Relaxed point defects in TaSi (Immm)

Each is one defect in a periodic cell, named by the atoms that it adds and removes. Nearby atoms may have rearranged, and its site needn't be the most stable one. Unless it was free, the lattice is the bulk crystal's, which may come from another functional.

Cu in place of one Ta atom (CuSi24Ta23), relaxed in r2SCAN:
48
Lattice="-3.3869 4.9675 7.7824 -3.3869 4.9675 -7.7824 -10.1606 0 0" pbc="T T T"
Cu -3.387 4.967 -5.454
Ta -10.199 4.968 -5.42
Ta -6.735 4.967 -5.42
Si -11.913 3.69 -3.903
Si -8.474 3.681 -3.9
Si -5.013 3.687 -3.904
Si -11.921 6.248 -3.904
Si -5.021 6.245 -3.903
Si -8.461 6.254 -3.9
Ta -10.18 4.982 -2.379
Ta -6.755 4.953 -2.379
Ta -3.387 4.967 -2.277
Ta -8.465 2.497 -1.529
Ta -5.067 2.487 -1.534
Ta -1.713 2.491 -1.537
Ta -15.222 7.444 -1.537
Ta -11.867 7.448 -1.534
Ta -8.469 7.438 -1.529
Si -10.164 1.204 0.008
Si -6.777 1.189 0.001
Si -3.381 1.177 0.006
Si -10.171 3.784 -0.022
Si -6.762 3.779 -0.01
Si -3.389 3.778 0.024
Si -13.546 6.157 0.024
Si -10.172 6.156 -0.01
Si -6.763 6.151 -0.022
Si -10.157 8.746 0.001
Si -6.77 8.731 0.008
Si -13.554 8.758 0.006
Ta -11.852 2.5 1.529
Ta -8.469 2.513 1.517
Ta -5.079 2.481 1.531
Ta -8.465 7.422 1.517
Ta -5.082 7.435 1.529
Ta -11.855 7.454 1.531
Ta -10.153 4.976 2.355
Ta -6.781 4.959 2.355
Ta -3.387 4.967 2.372
Si -11.84 3.671 3.896
Si -8.484 3.668 3.896
Si -5.079 3.671 3.893
Si -11.855 6.264 3.893
Si -8.45 6.267 3.896
Si -5.094 6.264 3.896
Ta -10.161 4.974 5.428
Ta -6.774 4.961 5.428
Ta -3.387 4.967 5.465

Cu in place of one Si atom (CuSi23Ta24), relaxed in r2SCAN:
48
Lattice="-3.3869 4.9675 7.7824 -3.3869 4.9675 -7.7824 -10.1606 0 0" pbc="T T T"
Ta -13.543 4.965 -5.385
Ta -10.163 4.979 -5.418
Ta -6.763 4.97 -5.415
Si -11.842 3.673 -3.888
Si -8.466 3.679 -3.903
Si -5.079 3.67 -3.877
Si -11.857 6.269 -3.874
Si -8.461 6.265 -3.899
Si -5.072 6.26 -3.875
Ta -10.152 4.98 -2.363
Ta -6.774 4.969 -2.361
Ta -3.379 4.955 -2.354
Ta -11.809 2.485 -1.551
Ta -8.486 2.508 -1.56
Ta -5.076 2.481 -1.514
Ta -8.465 7.45 -1.531
Ta -15.241 7.455 -1.524
Ta -11.853 7.462 -1.519
Cu -10.116 1.149 0.002
Si -6.828 1.201 0.002
Si -3.331 1.193 0.002
Si -10.151 3.755 0.002
Si -6.788 3.782 0.002
Si -3.354 3.766 0.002
Si -13.551 6.157 0.002
Si -10.154 6.156 0.002
Si -6.769 6.173 0.002
Si -10.147 8.75 0.002
Si -13.554 8.756 0.002
Si -6.787 8.793 0.002
Ta -5.076 2.481 1.518
Ta -8.465 7.45 1.534
Ta -15.241 7.455 1.527
Ta -11.853 7.462 1.522
Ta -11.809 2.484 1.555
Ta -8.486 2.508 1.564
Ta -10.152 4.98 2.367
Ta -6.774 4.969 2.365
Ta -3.379 4.956 2.358
Si -11.842 3.674 3.891
Si -8.466 3.679 3.906
Si -5.079 3.67 3.881
Si -11.857 6.269 3.878
Si -8.461 6.265 3.903
Si -5.072 6.261 3.879
Ta -13.544 4.965 5.389
Ta -10.163 4.979 5.422
Ta -6.763 4.97 5.419
